Relaxed structures: I41md NbAs(101) on P21/m MoTe2(001)

2 cells of NbAs(101) on 2 of MoTe2(001), with [010] along [010]; the film is strained by +3.6% and +1.3% in the plane and −1.7% along its normal. The learned potential PET-MAD placed the film on the substrate, for up to three pairs of terminations. DFT then relaxed up to 6 Å on each side of the interface, with the rest of the substrate held and the rest of the film rigid, and the same atoms of each slab alone.

The interface (16 As, 8 Mo, 16 Nb and 16 Te atoms), relaxed in r2SCAN+rVV10:
56
Lattice="3.4973 0 0 0 12.6615 0 0 0 38.4" pbc="T T F"
Te 2.623 3.628 6.67
Te 2.623 9.959 6.67
Te 0.874 0.441 7.243
Te 0.874 6.771 7.243
Mo 0.876 4.297 8.619
Mo 0.876 10.628 8.619
Mo 2.62 2.01 8.822
Mo 2.62 8.34 8.822
Te 2.616 5.863 10.169
Te 2.616 12.194 10.169
Te 0.874 2.672 10.772
Te 0.874 9.003 10.772
Te 0.882 11.533 13.581
Te 0.883 5.403 13.884
Te 2.631 2.191 14.19
Te 2.631 8.335 14.448
Mo 2.631 10.942 15.554
Mo 0.882 0.575 15.662
Mo 2.631 4.641 15.785
Mo 0.883 6.927 16.088
Te 0.883 2.95 16.962
Te 0.882 9.453 17.109
Te 2.631 12.64 17.637
Te 2.634 5.968 18.234
As 0.886 2.791 19.664
As 2.635 9.409 19.683
Nb 0.886 7.46 19.998
Nb 2.634 0.92 20.225
Nb 2.635 4.383 20.815
Nb 0.886 10.748 21.026
As 2.635 6.822 21.871
As 0.886 0.504 22.042
As 0.886 3.932 22.753
As 2.635 10.216 22.873
Nb 2.635 2.007 23.327
Nb 0.886 8.26 23.281
Nb 2.635 5.384 24.108
Nb 0.887 11.689 24.189
As 0.886 1.478 25.209
As 2.634 7.808 25.209
As 0.887 4.904 26.069
As 2.636 11.235 26.069
Nb 2.635 2.968 26.552
Nb 0.886 9.299 26.552
Nb 0.888 0.021 27.429
Nb 2.637 6.351 27.429
As 0.883 2.486 28.416
As 2.632 8.817 28.416
As 0.888 5.866 29.397
As 2.637 12.196 29.397
Nb 2.635 3.868 29.855
Nb 0.886 10.199 29.855
Nb 0.89 1.16 30.517
Nb 2.638 7.491 30.517
As 0.87 3.318 31.782
As 2.619 9.649 31.782

The strained slab of I41md NbAs(101) alone (16 As and 16 Nb atoms), relaxed in r2SCAN+rVV10:
32
Lattice="3.4973 0 0 0 12.6615 0 0 0 25.6" pbc="T T F"
As 0.889 2.935 6.713
As 2.638 9.316 6.694
Nb 2.638 1.137 7.336
Nb 0.89 7.534 7.345
Nb 2.638 4.305 8.068
Nb 0.89 10.666 8.077
As 0.89 0.456 9.095
As 2.638 6.776 9.078
As 0.89 3.884 9.969
As 2.638 10.213 9.973
Nb 2.638 1.94 10.435
Nb 0.889 8.262 10.428
Nb 2.638 5.363 11.289
Nb 0.89 11.691 11.294
As 0.889 1.46 12.348
As 2.637 7.791 12.348
As 0.89 4.887 13.208
As 2.639 11.218 13.208
Nb 2.638 2.95 13.691
Nb 0.889 9.281 13.691
Nb 0.891 0.003 14.569
Nb 2.64 6.334 14.569
As 0.887 2.469 15.555
As 2.635 8.799 15.555
As 0.891 5.848 16.536
As 2.64 12.179 16.536
Nb 2.638 3.85 16.994
Nb 0.889 10.181 16.994
Nb 0.893 1.142 17.657
Nb 2.641 7.473 17.657
As 0.873 3.3 18.921
As 2.622 9.631 18.921

The interface (16 As, 8 Mo, 16 Nb and 16 Te atoms), relaxed in r2SCAN+rVV10:
56
Lattice="3.4973 0 0 0 12.6615 0 0 0 38.4" pbc="T T F"
Te 0.879 5.041 6.667
Te 0.879 11.372 6.667
Te 2.625 1.897 7.237
Te 2.625 8.228 7.237
Mo 2.627 4.376 8.617
Mo 2.627 10.707 8.617
Mo 0.874 0.332 8.817
Mo 0.874 6.663 8.817
Te 0.875 2.803 10.166
Te 0.875 9.134 10.166
Te 2.623 5.999 10.766
Te 2.623 12.33 10.766
Te 2.648 3.391 13.58
Te 2.65 9.517 13.882
Te 0.899 0.066 14.188
Te 0.9 6.584 14.447
Mo 0.9 3.977 15.554
Mo 2.649 1.683 15.659
Mo 0.901 10.278 15.783
Mo 2.65 7.992 16.086
Te 2.65 11.968 16.959
Te 2.649 5.468 17.109
Te 0.901 2.276 17.636
Te 0.906 8.947 18.232
As 0.908 5.502 19.684
As 2.656 12.122 19.662
Nb 2.657 7.451 19.994
Nb 0.907 1.331 20.224
Nb 0.908 10.529 20.813
Nb 2.657 4.163 21.026
As 0.908 8.089 21.868
As 2.656 1.746 22.041
As 2.657 10.979 22.751
As 0.908 4.696 22.873
Nb 0.908 0.243 23.326
Nb 2.657 6.651 23.28
Nb 0.909 9.527 24.106
Nb 2.657 3.222 24.188
As 2.656 0.772 25.207
As 0.908 7.103 25.207
As 0.909 3.676 26.067
As 2.658 10.006 26.067
Nb 2.657 5.612 26.551
Nb 0.908 11.943 26.551
Nb 2.659 2.229 27.428
Nb 0.91 8.559 27.428
As 0.905 6.094 28.414
As 2.654 12.425 28.414
As 0.91 2.715 29.396
As 2.659 9.045 29.396
Nb 2.657 4.712 29.854
Nb 0.908 11.043 29.854
Nb 2.66 1.09 30.516
Nb 0.912 7.42 30.516
As 0.892 5.263 31.78
As 2.641 11.593 31.78

The interface (16 As, 8 Mo, 16 Nb and 16 Te atoms), relaxed in r2SCAN+rVV10:
56
Lattice="3.4973 0 0 0 12.6615 0 0 0 38.4" pbc="T T F"
Te 0.879 5.041 6.719
Te 0.879 11.372 6.719
Te 2.625 1.897 7.289
Te 2.625 8.228 7.289
Mo 2.627 4.376 8.669
Mo 2.627 10.707 8.669
Mo 0.874 0.332 8.869
Mo 0.874 6.663 8.869
Te 0.875 2.803 10.218
Te 0.875 9.134 10.218
Te 2.623 5.999 10.818
Te 2.623 12.33 10.818
Te 2.667 3.385 13.697
Te 2.634 9.726 13.702
Te 0.934 0.212 14.326
Te 0.871 6.546 14.323
Mo 0.926 4.043 15.639
Mo 0.879 10.375 15.645
Mo 2.689 1.782 15.87
Mo 2.613 8.118 15.87
Te 2.634 5.627 17.164
Te 2.669 11.953 17.184
Te 0.947 2.453 17.804
Te 0.857 8.779 17.81
As 1.875 5.988 20.065
As 0.176 12.327 20.055
As 0.108 3.044 20.921
As 1.939 9.389 20.899
Nb 1.925 1.119 21.369
Nb 0.128 7.464 21.353
Nb 1.893 4.513 22.134
Nb 0.155 10.849 22.129
As 0.152 0.618 23.275
As 1.899 6.953 23.266
As 0.15 4.053 24.11
As 1.901 10.383 24.105
Nb 1.899 2.102 24.598
Nb 0.152 8.432 24.596
Nb 1.9 5.505 25.458
Nb 0.151 11.836 25.458
As 0.149 1.617 26.516
As 1.898 7.947 26.516
As 0.151 5.117 27.382
As 1.899 11.448 27.382
Nb 1.901 3.158 27.766
Nb 0.152 9.488 27.766
Nb 0.151 0.181 28.784
Nb 1.9 6.512 28.784
As 0.152 2.687 29.575
As 1.901 9.018 29.575
As 0.151 6.028 30.832
As 1.899 12.359 30.832
Nb 1.901 3.881 31.064
Nb 0.152 10.211 31.064
Nb 0.145 1.597 31.752
Nb 1.894 7.927 31.752

The strained slab of I41md NbAs(101) alone (16 As and 16 Nb atoms), relaxed in r2SCAN+rVV10:
32
Lattice="3.4973 0 0 0 12.6615 0 0 0 25.6" pbc="T T F"
As 1.903 5.933 6.98
As 0.155 12.264 6.98
As 0.155 3.002 7.784
As 1.904 9.332 7.784
Nb 1.904 1.082 8.268
Nb 0.155 7.412 8.268
Nb 1.904 4.468 9.031
Nb 0.155 10.799 9.031
As 0.155 0.581 10.186
As 1.904 6.912 10.186
As 0.155 4.015 11.026
As 1.904 10.346 11.026
Nb 1.903 2.064 11.52
Nb 0.155 8.395 11.52
Nb 1.904 5.463 12.379
Nb 0.156 11.794 12.379
As 0.154 1.574 13.436
As 1.903 7.905 13.436
As 0.155 5.074 14.303
As 1.904 11.405 14.303
Nb 1.905 3.115 14.686
Nb 0.157 9.446 14.686
Nb 0.155 0.139 15.705
Nb 1.904 6.469 15.705
As 0.156 2.644 16.495
As 1.905 8.975 16.495
As 0.155 5.986 17.753
As 1.904 12.316 17.753
Nb 1.905 3.838 17.985
Nb 0.157 10.169 17.985
Nb 0.15 1.554 18.673
Nb 1.898 7.885 18.673
